Relaxed structures from a DFT study of a Si dangling bond (backed by three C) near the interface of Al2O3 on 4H-SiC(0001)

They can include metastable forms and reference structures, such as a clean host or a free molecule. Learned potentials proposed many of the starting structures, and made any amorphous part.

A reaction's end (Al50C75H5O81Si75, charge +1), relaxed in HSE06 under constraints:
286
Lattice="11.0974 0 0 -0.4268 11.0892 0 0.2194 0.2714 24.2736" pbc="T T T"
C 8.168 0.787 0.128
C 10.316 3.072 0.229
C 7.305 3.736 0.22
C 4.273 4.428 0.184
C 6.476 6.646 0.231
C 0.428 8.198 0.212
C 5.577 9.617 0.188
C 0.047 0.08 0.292
C 5.165 1.508 0.324
C 3.421 7.506 0.28
C 8.67 8.902 0.256
C 2.579 10.469 0.277
C 2.206 2.327 0.375
C 1.281 5.224 0.367
C 9.451 5.968 0.432
Si 6.476 0.255 0.808
Si 8.597 2.511 0.796
Si 5.599 3.26 0.849
Si 4.73 6.182 0.771
Si 6.886 8.391 0.795
Si 0.45 1.83 0.885
Si 7.722 5.439 0.907
Si 1.694 7.004 0.867
Si 3.912 9.2 0.906
Si 0.865 9.889 0.887
Si 8.992 10.671 0.859
Si 3.481 1.062 0.988
Si 2.626 4.046 1.004
Si 9.905 7.69 0.991
Si 10.698 4.73 1.056
C 6.463 0.289 2.729
C 8.594 2.514 2.73
C 4.73 6.218 2.71
C 6.901 8.431 2.717
C 3.466 1.051 2.833
C 0.485 1.796 2.783
C 5.597 3.263 2.755
C 7.726 5.464 2.794
C 1.744 6.96 2.776
C 9.875 7.699 2.847
C 3.884 9.198 2.781
C 0.908 9.918 2.78
C 9.017 10.66 2.759
C 2.611 4.019 2.852
C 10.713 4.734 2.889
Si 1.75 0.551 3.417
Si 9.864 1.296 3.392
Si 6.887 2.021 3.364
Si 3.908 2.783 3.432
Si 8.99 4.228 3.431
Si 6.012 4.99 3.387
Si 3.042 5.754 3.413
Si 8.154 7.197 3.406
Si 5.181 7.941 3.356
Si 2.182 8.684 3.409
Si 10.294 9.434 3.416
Si 7.311 10.155 3.376
Si 4.339 10.903 3.411
Si 0.905 3.504 3.459
Si 0.056 6.472 3.459
C 1.757 0.551 5.311
C 9.868 1.297 5.299
C 6.88 2.026 5.276
C 3.9 2.775 5.317
C 0.91 3.505 5.34
C 9.004 4.241 5.32
C 6.018 4.993 5.288
C 3.043 5.741 5.308
C 0.056 6.469 5.338
C 8.156 7.207 5.301
C 5.176 7.945 5.27
C 2.187 8.683 5.306
C 10.297 9.435 5.307
C 7.308 10.158 5.28
C 4.326 10.901 5.3
Si 6.459 0.3 5.908
Si 3.472 1.044 5.914
Si 0.478 1.779 5.929
Si 8.576 2.519 5.919
Si 5.612 3.268 5.913
Si 2.622 4.013 5.927
Si 10.717 4.741 5.937
Si 7.726 5.484 5.919
Si 4.751 6.229 5.92
Si 1.764 6.962 5.941
Si 9.864 7.707 5.924
Si 6.877 8.438 5.915
Si 3.899 9.175 5.917
Si 0.908 9.912 5.924
Si 9.01 10.659 5.912
C 6.45 0.297 7.797
C 3.474 1.044 7.801
C 0.486 1.78 7.835
C 8.571 2.521 7.815
C 5.616 3.273 7.804
C 2.624 4.013 7.816
C 10.721 4.742 7.826
C 7.739 5.49 7.805
C 4.753 6.229 7.813
C 1.764 6.954 7.827
C 9.867 7.71 7.805
C 6.874 8.44 7.807
C 3.894 9.178 7.816
C 0.914 9.905 7.816
C 9.008 10.661 7.806
Si 8.14 0.791 8.435
Si 5.187 1.544 8.417
Si 2.222 2.287 8.409
Si 10.273 3.018 8.408
Si 4.337 4.504 8.434
Si 9.44 5.994 8.44
Si 0.477 8.177 8.447
Si 8.578 8.932 8.436
Si 2.618 10.413 8.445
Si 10.723 11.118 8.412
Si 7.313 3.784 8.45
Si 1.336 5.232 8.453
Si 6.464 6.713 8.452
Si 3.471 7.454 8.453
Si 5.601 9.664 8.457
C 8.116 0.786 10.332
C 5.181 1.558 10.29
C 2.217 2.293 10.339
C 10.265 2.997 10.319
C 4.335 4.494 10.33
C 9.461 6.008 10.314
C 6.473 6.706 10.339
C 0.485 8.169 10.342
C 8.579 8.945 10.316
C 10.732 11.12 10.331
C 7.326 3.804 10.366
C 1.333 5.214 10.361
C 3.461 7.449 10.351
C 5.591 9.658 10.366
C 2.615 10.429 10.351
Si 0.487 1.78 10.614
Si 3.507 1.061 10.949
Si 8.534 2.501 10.902
Si 5.625 3.272 10.919
Si 2.637 4.027 10.943
Si 10.696 4.75 10.938
Si 4.77 6.227 10.943
Si 8.981 10.661 10.91
Si 6.399 0.297 10.98
Si 7.791 5.545 11.034
Si 1.76 6.931 10.968
Si 9.861 7.73 10.961
Si 6.878 8.422 10.997
Si 3.885 9.169 10.959
Si 0.925 9.874 10.955
H 0.947 1.607 12.401
H 4.738 6.194 12.433
H 0.353 2.101 12.541
O 10.582 4.633 12.515
O 9.071 10.749 12.537
O 6.168 0.361 12.609
O 3.616 1.168 12.622
O 8.415 2.452 12.557
O 5.609 3.197 12.59
O 2.774 4.015 12.622
O 1.834 6.881 12.628
O 9.753 7.898 12.614
O 6.921 8.276 12.592
O 3.756 9.268 12.608
O 0.89 9.689 12.595
O 8.018 5.693 12.663
Al 4.24 10.836 13.488
Al 4.028 2.918 13.553
Al 9.337 4.09 13.641
Al 8.116 7.419 13.56
Al 2.019 8.489 13.682
Al 10.169 9.415 13.7
Al 9.529 0.996 13.794
Al 6.891 2.353 13.751
Al 2.549 5.417 13.945
O 10.361 2.572 14.049
O 10.468 11.1 14.408
O 7.939 1.019 14.614
O 5.125 1.94 14.627
O 7.74 3.752 14.587
O 8.697 8.898 14.616
O 2.717 10.138 14.598
O 3.932 4.39 14.727
O 2.869 7.079 14.727
O 0.484 8.791 14.784
O 1.988 1.65 14.857
Al 1.075 11.015 14.906
O 1.261 4.532 14.956
Al 0.69 2.79 15.075
O 9.774 5.165 15.05
O 5.14 10.469 15.143
O 7.65 6.802 15.235
Al 7.957 5.119 15.73
Al 6.667 11.177 15.8
Al 0.136 5.471 15.987
Al 3.813 9.616 16.076
Al 4.734 1.377 16.248
Al 8.148 8.376 16.226
Al 4.44 4.392 16.42
Al 2.83 7.162 16.488
O 10.915 2.381 16.616
O 0.961 6.884 16.61
Al 0.367 8.613 16.622
O 0.564 10.684 16.642
O 6.23 4.368 16.756
O 4.516 8.008 16.828
O 2.295 8.884 16.846
O 6.392 1.387 16.894
O 7.362 10.008 16.9
O 3.456 11.125 17.02
O 4.041 2.773 17.132
O 9.699 8.452 17.156
O 8.899 5.073 17.317
O 3.246 5.531 17.26
Al 0.218 0.964 17.599
O 0.356 4.685 17.634
Al 6.841 2.945 17.712
O 7.281 7.442 17.706
Al 10.03 3.571 17.758
Al 1.908 10.445 17.864
O 8.524 2.638 18.111
Al 5.62 7.78 18.208
O 1.843 1.103 18.384
Al 1.883 5.159 18.422
Al 8.634 6.482 18.365
O 9.638 11.212 18.546
Al 3.28 2.11 18.585
O 0.575 9.058 18.626
Al 7.124 10.304 18.691
O 5.54 9.481 18.888
Al 9.892 9.07 18.989
O 10.656 2.577 19.205
O 2.38 3.551 19.211
O 2.694 9.989 19.347
Al 9.139 1.449 19.407
O 6.15 3.461 19.367
O 9.814 7.236 19.426
O 7.368 0.805 19.547
O 4.599 1.183 19.483
O 5.353 6.46 19.519
O 8.182 9.29 19.62
O 1.693 6.427 19.683
Al 4.303 10.461 19.682
O 8.125 5.511 19.765
Al 1.776 8.418 19.846
Al 6.468 5.119 19.954
Al 1.014 2.828 20.121
Al 5.905 2.053 20.468
O 3.37 8.124 20.62
Al 9.425 6.288 20.93
O 10.199 9.698 20.961
O 1.515 1.362 21.056
Al 4.421 6.889 21.068
O 9.613 1.161 21.204
O 0.668 4.171 21.192
Al 1.501 5.804 21.429
Al 8.511 9.183 21.419
O 4.504 10.32 21.445
Al 11.148 0.259 21.504
O 1.362 9.091 21.528
O 4.414 2.55 21.615
O 3.418 5.467 21.611
O 11.021 6.84 21.736
O 8.278 7.395 21.72
O 7.2 2.337 21.793
O 6.442 5.144 21.788
O 5.724 7.872 21.861
O 9.243 4.692 22.019
O 7.263 10.357 21.974
Al 2.98 1.438 22.142
Al 3.021 9.326 22.052
Al 8.254 0.94 22.385
Al 7.654 3.955 22.525
Al -0.012 8.521 22.535
Al 5.746 9.591 22.495
Al 3.937 4.062 22.626
Al 6.882 6.782 22.576
Al 10.835 4.211 22.742
O 3.529 8.052 23.143
O 9.357 9.14 23.133
O 2.755 10.958 23.052
O 0.377 0.343 23.154
O 2.607 2.812 23.195
O 1.223 5.256 23.228
H 5.358 1.775 23.504
H 9.723 6.287 23.618
